Relaxed point defects in Mg2C3 (Pnnm)

Each is one defect in a periodic cell, named by the atoms that it adds and removes. Nearby atoms may have rearranged, and its site needn't be the most stable one. Unless it was free, the lattice is the bulk crystal's, which may come from another functional.

One interstitial Se atom (C48Mg32Se, charge -2), loosely relaxed in r2SCAN:
81
Lattice="-10.5282 0 0 -5.2641 -6.4013 7.435 -5.2641 6.4013 7.435" pbc="T T T"
Mg -7.345 -1.292 3.532
C -4.142 -0.801 3.735
C -9.442 -0.729 3.687
C -10.538 -0.006 3.744
C -5.223 -0.047 3.72
C -6.303 0.718 3.698
Mg -3.221 1.304 3.714
Mg -12.58 -1.381 3.759
C -11.653 0.705 3.833
Mg -8.376 1.305 3.869
C -6.878 -2.339 5.275
C -14.153 -3.951 5.384
C -7.907 -3.143 5.38
C -13.087 -3.193 5.48
C -6.801 3.718 5.463
Mg -11.062 -4.503 5.628
C -8.956 -3.949 5.559
C -11.998 -2.43 5.6
Mg -9.902 -1.879 5.562
Mg -4.733 -1.947 5.611
Mg -5.769 1.763 5.585
C -14.235 2.428 5.585
C -7.93 3.058 5.569
C -13.155 3.188 5.622
Mg -9.979 4.5 5.59
Mg -4.775 4.535 5.621
Mg -11.127 1.841 5.66
C -9.068 2.383 5.673
C -12.066 3.934 5.671
C -5.337 6.122 7.118
Mg -7.484 4.811 7.341
Mg -8.224 -5.096 7.362
Mg -12.518 -1.361 7.447
C -14.605 -0.693 7.428
C -15.736 -0.015 7.444
C -10.487 -0.041 7.443
C -11.579 0.706 7.432
Mg -8.433 1.227 7.442
Mg -13.681 1.334 7.444
Mg -12.609 5.144 7.441
C -9.502 5.625 7.449
C -10.562 -6.377 7.456
C -11.639 -5.602 7.467
Mg -13.883 -4.983 7.543
Mg -7.304 -1.525 7.461
C -9.401 -0.797 7.455
C -6.342 0.677 7.458
C -14.648 5.681 7.481
Se -5.736 -3.65 7.57
Mg -11.081 1.891 9.189
C -8.979 2.435 9.227
C -13.16 3.208 9.242
C -12.057 3.935 9.205
Mg -15.245 4.588 9.245
Mg -11.041 -4.495 9.286
C -8.912 -4.002 9.295
C -11.94 -2.394 9.295
Mg -15.25 -1.8 9.28
Mg -16.338 1.851 9.294
C -14.258 2.473 9.273
C -7.889 3.181 9.263
C -6.802 3.934 9.29
Mg -9.961 4.537 9.297
Mg -9.864 -1.843 9.374
C -13.035 -3.12 9.492
C -7.941 -3.122 9.554
C -14.12 -3.834 9.669
C -6.96 -2.262 9.699
Mg -16.256 -4.226 9.913
C -11.656 0.765 10.921
C -10.565 0.048 11.08
Mg -8.422 1.346 11.064
Mg -13.733 1.365 11.138
Mg -12.561 -1.342 11.166
C -14.677 -0.737 11.188
C -15.759 0.019 11.185
C -16.843 0.783 11.186
C -9.475 -0.68 11.252
Mg -17.912 -1.204 11.426
Mg -11.043 1.741 12.777
C -11.75 0.098 14.094

One interstitial Se atom (C48Mg32Se), relaxed in r2SCAN:
81
Lattice="-10.5282 0 0 -5.2641 -6.4013 7.435 -5.2641 6.4013 7.435" pbc="T T T"
Mg -5.732 1.661 1.957
Mg -12.601 -1.328 3.474
Mg -7.351 -1.405 3.719
C -9.452 -0.791 3.727
C -4.147 -0.778 3.669
C -5.262 -0.069 3.752
C -10.535 -0.041 3.755
C -6.375 0.633 3.835
C -11.632 0.707 3.779
Mg -8.463 1.256 3.821
Mg -3.195 1.321 3.777
C -12.095 -2.528 5.186
C -13.205 -3.241 5.332
Mg -4.77 -1.909 5.515
C -12.065 3.954 5.537
Mg -9.948 4.553 5.546
Mg -11.113 -4.614 5.62
Mg -5.849 -4.575 5.592
C -14.281 -3.966 5.558
C -9.012 -4.002 5.609
C -7.927 -3.246 5.596
C -6.841 -2.488 5.581
Mg -9.968 -1.92 5.591
Mg -11.067 1.922 5.56
Mg -5.831 1.883 5.594
C -14.249 2.459 5.609
C -8.973 2.486 5.574
C -13.156 3.208 5.568
C -7.872 3.221 5.589
C -6.772 3.951 5.604
Mg -4.679 4.55 5.566
Mg -12.75 -0.843 6.568
C -14.74 -0.671 7.287
C -15.774 -6.393 7.443
Mg -7.329 -1.296 7.418
C -9.408 -0.645 7.427
C -10.507 0.08 7.41
C -5.305 0.078 7.367
C -11.609 0.837 7.385
Mg -8.47 1.411 7.436
Mg -12.618 5.022 7.42
Mg -7.293 5.071 7.397
C -9.37 5.617 7.406
C -14.686 5.662 7.427
C -10.506 6.3 7.444
C -11.634 -5.827 7.487
C -6.345 -5.654 7.457
Mg -8.458 -5.099 7.458
Mg -13.664 -5.001 7.487
C -6.387 0.813 7.47
Mg -13.759 1.449 7.53
Se -11.832 -2.759 7.706
C -6.792 -2.432 9.247
Mg -15.162 -1.862 9.179
C -7.889 3.193 9.246
C -6.785 3.918 9.174
Mg -9.958 4.513 9.247
Mg -16.433 -4.561 9.337
C -8.93 -4.002 9.341
C -7.866 -3.209 9.291
Mg -9.946 -1.914 9.298
Mg -11.088 1.848 9.293
Mg -16.374 1.87 9.342
C -8.987 2.459 9.316
C -13.163 3.199 9.328
C -12.061 3.926 9.285
Mg -15.226 4.539 9.265
C -14.363 -4.015 9.421
C -14.274 2.476 9.369
C -13.242 -3.405 9.657
C -12.048 -2.801 9.777
Mg -17.841 -1.347 11.111
C -14.69 -0.758 11.098
C -9.429 -0.756 11.127
C -15.789 -0.02 11.132
C -10.523 -0.014 11.133
C -11.619 0.735 11.148
Mg -8.461 1.316 11.139
Mg -12.588 -1.311 11.24
C -16.888 0.715 11.167
Mg -13.738 1.321 11.171

One interstitial Se atom (C48Mg32Se, charge -1, atomic moments summing to 0.6 μB), loosely relaxed in r2SCAN:
81
Lattice="-10.5282 0 0 -5.2641 -6.4013 7.435 -5.2641 6.4013 7.435" pbc="T T T"
Mg -12.625 -1.258 3.425
C -4.168 -0.749 3.632
Mg -7.368 -1.392 3.727
C -9.457 -0.786 3.733
C -5.289 -0.052 3.726
C -10.532 -0.023 3.738
C -11.615 0.742 3.734
C -6.407 0.633 3.825
Mg -8.475 1.304 3.772
Mg -3.188 1.325 3.775
C -12.164 -2.493 5.04
C -13.245 -3.209 5.249
C -14.296 -3.966 5.547
Mg -4.756 -1.899 5.481
C -12.073 3.941 5.544
Mg -11.125 -4.594 5.59
Mg -5.85 -4.555 5.581
C -8.985 -4.017 5.551
C -7.915 -3.243 5.564
C -6.836 -2.469 5.583
Mg -10.002 -1.928 5.586
Mg -11.073 1.891 5.561
Mg -5.85 1.889 5.569
C -14.267 2.462 5.595
C -8.979 2.489 5.575
C -13.168 3.201 5.564
C -7.882 3.228 5.633
Mg -9.965 4.55 5.572
Mg -4.694 4.55 5.592
C -6.784 3.956 5.685
Mg -12.727 -1.041 6.751
C -14.731 -0.718 7.308
C -15.78 -6.384 7.446
C -6.343 -5.633 7.448
Mg -8.466 -5.084 7.448
Mg -7.324 -1.302 7.431
C -5.284 0.048 7.372
C -10.487 0.081 7.417
C -11.63 0.783 7.376
Mg -8.443 1.417 7.43
Mg -12.648 5.007 7.427
Mg -7.301 5.105 7.428
C -9.365 5.625 7.411
C -14.704 5.654 7.444
C -10.521 6.286 7.44
C -11.664 -5.878 7.471
Mg -13.65 -4.954 7.478
C -9.372 -0.606 7.454
C -6.355 0.804 7.451
Mg -13.752 1.395 7.475
Se -11.461 -2.933 7.577
Mg -15.155 -1.884 9.212
C -7.891 3.201 9.237
C -6.787 3.923 9.169
Mg -9.974 4.518 9.235
Mg -16.384 -4.522 9.314
C -7.86 -3.211 9.308
C -6.787 -2.425 9.257
Mg -11.089 1.829 9.271
Mg -16.378 1.873 9.319
C -14.277 2.453 9.32
C -8.99 2.466 9.303
C -13.169 3.181 9.307
C -12.07 3.911 9.292
Mg -15.227 4.534 9.28
Mg -11.03 -4.705 9.393
C -14.316 -3.971 9.371
C -8.909 -4.016 9.36
Mg -10.005 -1.934 9.377
C -13.202 -3.348 9.745
C -12.043 -2.815 10.041
Mg -17.847 -1.347 11.113
C -14.712 -0.745 11.128
C -15.809 -0.007 11.139
C -10.525 -0.012 11.147
C -16.908 0.727 11.145
C -11.624 0.733 11.14
Mg -13.738 1.322 11.134
Mg -8.476 1.334 11.142
C -9.428 -0.746 11.164
Mg -12.627 -1.282 11.343
